Relaxed structures from a DFT study of one added water molecule (whole or as two hydroxyls) in amorphous In-Ga-Zn oxide (In:Ga:Zn = 1:3:6)

They can include metastable forms and reference structures, such as a clean host or a free molecule. Learned potentials proposed many of the starting structures, and made any amorphous part.

A periodic cell (Ga21H2In7O85Zn42), relaxed in r2SCAN:
157
Lattice="12.4726 0 0 0 12.4726 0 0 0 12.4726" pbc="T T T"
Ga 10.306 6.157 0.145
Zn 1.943 2.035 0.183
Zn 6.094 4.144 0.163
O 2.785 5.906 0.222
O 5.603 11.406 0.217
O 5.956 6.177 0.277
Ga 2.462 9.351 0.406
Zn 9.622 11.829 0.356
O 8.068 0.593 0.515
Zn 12.025 8.876 0.572
Ga 8.765 9.04 0.657
O 11.661 10.857 0.693
O 10.944 2.674 0.848
O 3.471 0.822 0.869
O 4.603 3.575 1.26
Zn 11.967 0.927 1.477
In 9.003 2.169 1.544
O 7.551 3.658 1.519
Zn 3.052 4.663 1.629
Zn 6.84 12.086 1.615
O 1.468 3.363 1.663
In 11.993 4.387 1.797
O 10.131 5.432 1.795
Zn 6.417 7.435 1.757
O 9.217 10.386 1.909
Zn 2.299 11.691 1.948
Ga 4.427 1.955 2.014
O 8.337 7.859 2.103
O 1.883 9.66 2.11
O 10.244 0.426 2.227
O 11.466 8.725 2.403
Ga 11.024 10.537 2.422
O 0.99 0.493 2.572
O 5.98 1.157 2.552
O 4.965 8.441 2.689
O 0.521 6.111 2.894
Ga 7.053 4.464 3.045
O 6.72 10.796 2.962
Zn 9.187 6.466 3.135
O 6.384 6.101 3.29
O 3.505 5.184 3.443
Zn 8.126 9.55 3.374
Ga 5.109 10.099 3.406
O 3.65 11.228 3.431
In 1.225 2.29 3.55
O 3.442 2.015 3.624
Ga 12.087 7.552 3.594
O 11.662 3.406 3.659
Zn 4.687 6.84 3.825
Zn 2.311 8.947 3.759
O 8.516 1.889 3.851
Ga 6.665 1.77 4.149
O 11.259 11.085 4.103
Zn 1.979 6.026 4.181
In 9.84 0.15 4.325
O 8.499 4.854 4.274
O 6.111 3.522 4.391
Zn 3.899 0.307 4.526
Zn 4.138 3.692 4.483
O 10.697 6.696 4.479
Zn 9.698 3.264 4.634
O 3.111 7.589 4.786
Zn 11.692 5.003 4.881
O 8.066 8.374 4.852
O 0.607 8.463 4.903
O 5.514 10.029 5.304
O 8.444 11.405 5.316
O 5.704 0.815 5.388
Zn 12.127 10.078 5.47
O 1.171 2.243 5.579
O 0.871 5.506 5.746
In 7.152 5.53 5.795
Zn 9.684 7.736 5.754
Zn 6.663 11.646 5.824
O 5.707 7.044 5.877
O 10.594 1.043 5.979
Ga 6.608 8.659 5.966
O 10.642 3.951 6.178
O 3.57 3.939 6.271
Zn 11.866 2.486 6.436
O 3.239 12.277 6.364
Zn 1.408 0.535 6.503
O 10.604 9.25 6.496
Zn 3.894 7.271 6.591
Zn 0.924 7.337 6.699
Zn 4.16 10.581 6.736
Zn 9.018 10.419 6.828
O 0.427 11.289 6.774
Ga 1.995 4.564 6.923
O 8.722 6.512 6.981
Zn 4.708 0.814 7.234
Zn 11.255 12.419 7.448
O 2.522 6.341 7.538
O 4.295 8.898 7.542
O 7.589 9.174 7.472
Zn 4.89 3.738 7.609
O 6.528 4.68 7.558
Zn 9.915 5.005 7.597
O 5.701 11.607 7.616
O 0.089 1.338 7.859
O 0.416 8.659 8.016
H 7.859 4.119 8.333
Ga 11.167 9.382 8.306
Zn 1.295 10.576 8.329
O 11.414 5.928 8.378
Ga 8.256 7.698 8.401
O 10.158 11.087 8.373
O 4.928 2.058 8.539
O 1.411 3.874 8.495
O 8.758 4.006 8.766
H 11.018 6.697 8.827
O 9.927 8.177 9.079
Zn 5.912 5.532 9.392
Zn 2.876 5.749 9.414
Ga 4.237 8.757 9.36
Ga 5.957 11.55 9.424
O 4.266 4.414 9.517
Zn 12.47 4.808 9.55
In 1.081 1.946 9.557
O 7.112 7.033 9.592
O 2.553 9.598 9.598
O 1.232 12.145 9.656
O 7.473 12.394 9.941
O 4.277 7.058 10.007
Zn 0.991 8.35 9.952
Zn 9.233 11.662 10.042
O 5.609 9.823 10.087
Ga 4.409 2.672 10.195
O 1.173 6.351 10.194
O 11.955 9.774 10.194
O 4.41 12.278 10.245
O 11.924 3.105 10.302
Zn 2.801 11.337 10.507
Ga 8.52 4.161 10.599
O 2.714 2.252 10.846
O 6.718 4.324 10.806
Zn 10.208 9.022 10.775
O 10.553 0.225 11.128
Zn 7.49 1.372 11.235
O 9.084 5.759 11.348
In 0.009 11.624 11.338
O 9.072 2.591 11.356
O 5.579 1.933 11.518
Ga 10.961 2.085 11.48
Zn 7.322 6.777 11.484
O 9.073 10.316 11.611
Ga 4.683 0.37 11.986
Ga 1.188 6.362 12.046
Zn 4.323 6.84 11.979
Ga 5.673 9.729 11.956
O 0.296 1.141 12.112
O 1.109 8.247 12.143
O 4.091 8.809 12.288
O 2.034 11.061 12.284
O 12.083 5.55 12.435
O 10.29 8.018 12.444
O 7.052 8.632 12.445

A periodic cell (Ga21H2In7O85Zn42), relaxed in HSE06:
157
Lattice="12.4726 0 0 0 12.4726 0 0 0 12.4726" pbc="T T T"
Ga 10.316 6.158 0.146
Zn 1.934 2.021 0.172
Zn 6.111 4.161 0.182
O 2.783 5.923 0.238
O 5.615 11.409 0.202
O 5.96 6.186 0.258
Zn 9.612 11.825 0.343
Ga 2.46 9.355 0.393
O 8.073 0.602 0.519
Zn 12.03 8.887 0.587
Ga 8.771 9.038 0.637
O 11.658 10.866 0.701
O 3.479 0.824 0.858
O 10.923 2.672 0.859
O 4.599 3.567 1.243
Zn 11.951 0.908 1.494
O 7.56 3.647 1.547
In 9.001 2.158 1.56
Zn 3.051 4.653 1.621
Zn 6.829 12.092 1.611
O 1.458 3.359 1.662
Zn 6.425 7.427 1.742
In 11.984 4.38 1.798
O 10.138 5.438 1.792
O 9.214 10.381 1.887
Ga 4.427 1.955 2.005
Zn 2.286 11.678 1.952
O 8.344 7.86 2.084
O 1.896 9.656 2.098
O 10.228 0.427 2.252
O 11.469 8.737 2.413
Ga 11.007 10.541 2.423
O 0.99 0.489 2.576
O 5.975 1.159 2.552
O 4.99 8.446 2.692
O 0.51 6.112 2.911
O 6.725 10.805 2.969
Ga 7.054 4.458 3.066
Zn 9.19 6.466 3.132
O 6.381 6.093 3.257
Zn 8.115 9.532 3.338
O 3.498 5.18 3.438
Ga 5.123 10.097 3.41
O 3.65 11.202 3.444
In 1.23 2.284 3.528
O 3.445 2.011 3.612
Ga 12.088 7.56 3.596
O 11.669 3.415 3.654
Zn 4.687 6.832 3.798
Zn 2.318 8.974 3.763
O 8.51 1.893 3.862
Ga 6.661 1.771 4.144
O 11.24 11.087 4.102
Zn 1.983 6.037 4.177
In 9.834 0.153 4.339
O 8.481 4.86 4.303
O 6.101 3.515 4.39
Zn 3.896 0.301 4.519
Zn 4.126 3.689 4.482
O 10.7 6.704 4.475
Zn 9.692 3.265 4.654
O 3.12 7.596 4.775
O 8.085 8.382 4.837
Zn 11.709 5.012 4.87
O 0.615 8.482 4.891
O 5.536 10.018 5.304
O 5.706 0.811 5.377
O 8.453 11.437 5.352
O 1.169 2.203 5.537
Zn 12.113 10.086 5.471
O 0.877 5.53 5.752
In 7.161 5.521 5.829
Zn 9.683 7.726 5.757
Zn 6.665 11.649 5.82
O 5.735 7.035 5.875
Ga 6.633 8.649 5.945
O 10.584 1.058 5.976
O 10.664 3.96 6.173
O 3.556 3.971 6.265
Zn 11.886 2.479 6.405
O 3.243 12.264 6.354
Zn 1.411 0.516 6.487
O 10.602 9.241 6.498
Zn 3.915 7.288 6.574
Zn 0.956 7.375 6.679
Zn 4.187 10.58 6.731
Zn 9.021 10.412 6.833
O 0.412 11.286 6.781
Ga 2 4.61 6.937
O 8.725 6.503 6.988
Zn 4.719 0.8 7.221
Zn 11.254 12.435 7.445
O 2.537 6.368 7.539
O 4.273 8.902 7.548
O 7.596 9.154 7.457
Zn 4.866 3.737 7.61
O 6.528 4.643 7.554
Zn 9.917 4.979 7.602
O 5.712 11.609 7.622
O 0.107 1.341 7.846
O 0.405 8.659 8.019
H 7.857 4.085 8.332
Ga 11.159 9.375 8.301
Ga 8.258 7.693 8.401
Zn 1.25 10.588 8.362
O 10.166 11.086 8.369
O 4.852 2.056 8.522
O 1.396 3.889 8.482
O 11.354 5.906 8.466
O 8.75 3.981 8.764
H 10.954 6.683 8.886
O 9.92 8.185 9.083
Zn 5.938 5.495 9.396
Zn 2.895 5.773 9.417
Ga 4.226 8.766 9.36
Ga 5.954 11.552 9.43
In 1.079 1.962 9.533
O 4.272 4.415 9.526
Zn 0.004 4.808 9.575
O 7.119 7.013 9.581
O 2.546 9.604 9.602
O 1.21 12.159 9.672
O 7.47 12.393 9.939
O 4.272 7.077 10.018
Zn 0.992 8.347 9.951
Zn 9.236 11.667 10.033
O 5.601 9.827 10.085
Ga 4.388 2.666 10.189
O 1.186 6.351 10.209
O 11.965 9.785 10.189
O 11.944 3.088 10.322
O 4.404 12.265 10.252
Zn 2.784 11.345 10.503
Ga 8.536 4.157 10.598
O 2.692 2.255 10.83
O 6.742 4.317 10.822
Zn 10.232 9.026 10.776
O 10.554 0.222 11.132
Zn 7.495 1.378 11.231
O 9.086 2.585 11.336
In 0.003 11.633 11.349
O 9.097 5.75 11.353
O 5.57 1.927 11.491
Ga 10.966 2.077 11.493
Zn 7.332 6.774 11.472
O 9.082 10.311 11.597
Ga 5.677 9.73 11.949
Ga 4.689 0.369 11.981
Zn 4.317 6.854 11.985
O 0.277 1.129 12.146
Ga 1.191 6.369 12.056
O 1.106 8.249 12.15
O 4.096 8.824 12.3
O 2.025 11.061 12.281
O 10.3 8.017 12.442
O 7.062 8.639 12.427
O 12.091 5.553 12.452

A periodic cell (Ga21H2In7O85Zn42), relaxed in r2SCAN:
157
Lattice="12.4726 0 0 0 12.4726 0 0 0 12.4726" pbc="T T T"
O 10.418 8.084 0.037
O 7.049 8.609 0.038
Zn 1.906 2.037 0.087
O 11.96 5.621 0.06
O 2.718 5.851 0.139
O 5.947 5.999 0.142
O 5.68 11.461 0.181
Ga 2.486 9.275 0.329
Zn 9.581 11.845 0.355
O 8.115 0.723 0.505
Ga 10.107 6.279 0.518
Ga 8.81 8.945 0.726
Zn 12.161 8.87 0.729
O 3.523 0.918 0.775
O 11.655 10.842 0.753
O 10.977 2.535 0.973
O 7.517 3.662 1.394
O 4.78 3.679 1.494
Zn 11.963 0.788 1.583
O 1.583 3.308 1.591
Zn 3.04 4.69 1.597
Zn 6.882 12.173 1.592
In 9.022 2.262 1.691
Zn 6.569 7.292 1.71
In 12.088 4.337 1.761
O 8.564 7.324 1.75
O 10.158 5.127 1.931
Zn 2.166 11.552 1.882
Ga 4.382 1.952 2.02
O 1.792 9.516 2.011
O 9.107 10.259 2.008
O 10.207 0.259 2.262
O 5.974 1.221 2.509
O 11.424 8.774 2.493
Ga 10.927 10.573 2.46
Ga 6.253 4.275 2.56
O 1.006 0.368 2.669
O 5.179 8.381 2.662
O 0.554 6.202 2.808
O 6.636 10.971 3.022
O 6.388 5.947 3.243
Zn 9.056 6.052 3.219
O 3.49 5.191 3.43
Ga 5.117 10.045 3.37
O 3.536 11.03 3.417
In 1.252 2.227 3.538
O 3.421 1.937 3.631
Ga 12.043 7.53 3.607
O 11.993 3.418 3.651
Zn 8.127 9.923 3.663
Zn 4.675 6.859 3.775
Zn 2.262 9.041 3.761
O 8.457 1.826 3.867
Zn 1.939 6.054 4.14
Ga 6.612 1.759 4.162
O 11.171 11.086 4.175
O 5.964 3.501 4.294
In 9.821 0.187 4.366
Zn 3.796 0.165 4.476
Zn 3.979 3.641 4.509
O 10.67 6.65 4.471
O 8.601 4.71 4.566
O 3.096 7.629 4.736
O 7.969 8.349 4.714
Zn 11.559 4.91 4.811
O 0.588 8.516 4.885
O 5.601 0.739 5.317
O 5.485 9.976 5.282
O 8.406 11.32 5.266
Zn 9.266 3.024 5.37
In 6.973 5.401 5.522
Zn 12.018 10.038 5.505
O 1.185 2.046 5.58
O 0.758 5.605 5.701
Zn 9.559 7.674 5.656
O 5.635 6.973 5.804
Zn 6.601 11.61 5.779
Ga 6.557 8.574 5.915
O 10.409 1.189 6.045
O 3.383 4.075 6.23
O 10.737 3.975 6.329
O 3.193 12.155 6.336
Zn 11.964 2.505 6.441
Zn 1.345 0.384 6.503
O 10.497 9.168 6.49
Zn 3.838 7.271 6.558
Zn 0.935 7.447 6.59
O 7.807 2.528 6.742
Zn 4.153 10.521 6.75
O 0.275 11.237 6.85
Ga 1.823 4.698 6.93
Zn 8.942 10.366 6.852
O 8.635 6.5 6.987
H 7.205 3.322 7.144
Zn 4.67 0.768 7.161
O 6.455 4.487 7.34
H 8.113 1.95 7.449
O 7.511 9.12 7.416
Zn 9.82 5.109 7.525
Zn 11.138 12.454 7.481
Zn 4.667 3.812 7.562
O 2.456 6.403 7.556
O 4.328 8.85 7.553
O 5.707 11.613 7.619
O 0.014 1.292 7.874
O 0.32 8.572 8.022
Ga 11.08 9.328 8.297
O 10.059 11.083 8.346
O 4.639 2.092 8.406
O 1.149 3.922 8.416
Ga 8.206 7.689 8.402
Zn 1.148 10.594 8.437
O 9.802 8.25 9.132
Zn 6.225 5.247 9.207
O 10.266 4.82 9.304
Zn 2.836 5.774 9.435
Ga 4.188 8.792 9.37
Ga 5.978 11.583 9.435
In 1.105 1.953 9.476
O 4.365 4.479 9.527
O 7.022 6.963 9.544
O 2.51 9.661 9.583
Zn 12.196 4.72 9.664
O 1.239 12.189 9.705
O 7.488 0.008 9.929
Zn 0.96 8.295 9.921
Ga 4.372 2.682 10.121
O 1.003 6.243 10.141
O 4.039 7.154 10.082
O 11.945 9.814 10.128
O 5.583 9.858 10.113
Zn 9.212 11.614 10.085
O 4.45 12.363 10.25
O 7.188 4.071 10.428
Zn 2.833 11.403 10.511
O 12.198 3.019 10.605
Ga 9.024 4.341 10.584
O 2.706 2.298 10.784
Zn 10.254 8.999 10.837
O 10.57 0.164 11.141
Zn 7.648 1.552 11.166
O 9.303 2.639 11.234
Zn 7.301 6.851 11.447
In 0.005 11.571 11.369
O 5.619 2.094 11.465
Ga 11.064 1.985 11.591
O 8.953 5.833 11.661
O 9.058 10.302 11.668
Ga 4.798 0.462 11.97
Ga 1.076 6.314 12.011
Zn 4.308 6.783 11.963
O 1.108 8.221 12.049
Ga 5.697 9.743 11.99
O 0.313 0.99 12.268
Zn 6.407 4.058 12.253
O 2.083 11.024 12.291
O 4.165 8.775 12.377

A periodic cell (Ga21H2In7O85Zn42), relaxed in HSE06:
157
Lattice="12.4726 0 0 0 12.4726 0 0 0 12.4726" pbc="T T T"
O 10.422 8.084 0.037
O 7.054 8.622 0.023
Zn 1.901 2.033 0.07
O 11.981 5.618 0.064
O 5.955 6.009 0.139
O 2.724 5.86 0.153
O 5.674 11.466 0.16
Ga 2.483 9.28 0.324
Zn 9.578 11.836 0.358
O 8.112 0.714 0.503
Ga 10.133 6.28 0.504
Ga 8.81 8.944 0.721
Zn 12.163 8.876 0.732
O 3.533 0.941 0.753
O 11.653 10.854 0.769
O 10.943 2.548 0.965
O 7.522 3.642 1.411
O 4.784 3.681 1.504
Zn 11.939 0.793 1.584
O 1.578 3.306 1.581
Zn 3.036 4.684 1.601
Zn 6.856 12.17 1.581
In 9.009 2.226 1.701
Zn 6.57 7.292 1.71
O 8.555 7.338 1.746
In 12.086 4.335 1.756
O 10.188 5.168 1.935
Zn 2.127 11.529 1.896
Ga 4.378 1.958 2.012
O 1.799 9.509 2.008
O 9.115 10.258 2.001
O 10.183 0.29 2.282
O 5.962 1.216 2.506
O 11.434 8.767 2.496
Ga 10.925 10.551 2.466
Ga 6.255 4.269 2.565
O 0.991 0.372 2.66
O 5.181 8.381 2.667
O 0.555 6.202 2.821
O 6.629 10.962 3.012
O 6.38 5.938 3.241
Zn 9.063 6.062 3.213
O 3.483 5.186 3.436
Ga 5.119 10.038 3.378
O 3.532 11.008 3.44
In 1.253 2.22 3.519
O 3.416 1.933 3.618
O 12.017 3.425 3.632
Ga 12.047 7.526 3.613
Zn 8.127 9.933 3.659
Zn 4.671 6.855 3.766
Zn 2.262 9.057 3.772
O 8.444 1.819 3.882
Ga 6.6 1.755 4.149
Zn 1.942 6.062 4.146
O 11.164 11.087 4.167
O 5.957 3.493 4.289
In 9.815 0.181 4.372
Zn 3.794 0.164 4.478
Zn 3.973 3.638 4.508
O 10.678 6.651 4.477
O 8.584 4.725 4.566
O 3.098 7.632 4.733
O 7.987 8.352 4.705
Zn 11.58 4.911 4.804
O 0.589 8.522 4.885
O 5.609 0.738 5.313
O 5.505 9.969 5.285
O 8.409 11.32 5.269
Zn 9.251 3.033 5.361
O 1.16 2.003 5.541
In 6.966 5.4 5.522
Zn 12.012 10.042 5.507
O 0.765 5.608 5.711
Zn 9.563 7.666 5.663
O 5.651 6.978 5.801
Zn 6.604 11.614 5.779
Ga 6.582 8.567 5.898
O 10.402 1.168 6.043
O 3.363 4.027 6.237
O 10.739 3.962 6.303
O 3.201 12.158 6.338
Zn 11.955 2.476 6.416
Zn 1.347 0.368 6.499
Zn 3.848 7.292 6.55
O 10.497 9.166 6.49
Zn 0.935 7.448 6.595
Zn 4.178 10.527 6.747
O 7.84 2.562 6.793
Ga 1.829 4.703 6.936
Zn 8.944 10.358 6.853
O 0.271 11.226 6.863
O 8.652 6.495 6.996
Zn 4.675 0.765 7.162
H 7.22 3.336 7.167
O 6.444 4.498 7.328
O 7.519 9.102 7.406
H 8.136 1.986 7.5
Zn 9.835 5.089 7.515
O 2.474 6.397 7.547
Zn 11.145 12.451 7.482
Zn 4.665 3.805 7.561
O 4.29 8.862 7.564
O 5.716 11.616 7.623
O 0.03 1.287 7.867
O 0.303 8.559 8.033
Ga 11.072 9.322 8.293
O 10.061 11.077 8.346
O 4.666 2.088 8.408
O 1.135 3.923 8.405
Ga 8.213 7.681 8.401
Zn 1.103 10.6 8.482
O 9.799 8.259 9.135
Zn 6.232 5.242 9.203
O 10.269 4.83 9.3
Zn 2.849 5.789 9.431
Ga 4.171 8.802 9.377
Ga 5.969 11.584 9.438
In 1.091 1.964 9.467
O 4.365 4.477 9.518
O 7.039 6.955 9.545
O 2.498 9.665 9.598
Zn 12.2 4.718 9.667
O 1.218 12.203 9.728
Zn 0.958 8.292 9.927
O 7.484 12.469 9.927
Ga 4.368 2.683 10.11
O 4.037 7.168 10.092
O 11.954 9.831 10.128
O 5.569 9.864 10.112
Zn 9.213 11.612 10.085
O 1.014 6.242 10.15
O 4.44 12.356 10.249
O 7.197 4.086 10.436
Zn 2.814 11.411 10.517
O 12.189 3.008 10.599
Ga 9.032 4.341 10.576
O 2.697 2.3 10.757
Zn 10.268 9.003 10.837
O 10.566 0.162 11.152
Zn 7.649 1.544 11.156
O 9.303 2.629 11.19
O 5.616 2.095 11.447
Zn 7.319 6.85 11.448
In 12.468 11.585 11.383
Ga 11.052 1.986 11.591
O 8.97 5.822 11.666
O 9.069 10.296 11.667
Ga 4.798 0.471 11.956
Ga 1.091 6.316 12.014
Zn 4.309 6.793 11.972
Ga 5.696 9.745 11.984
O 1.11 8.219 12.057
O 0.294 0.997 12.278
Zn 6.432 4.074 12.261
O 2.069 11.024 12.298
O 4.164 8.789 12.384
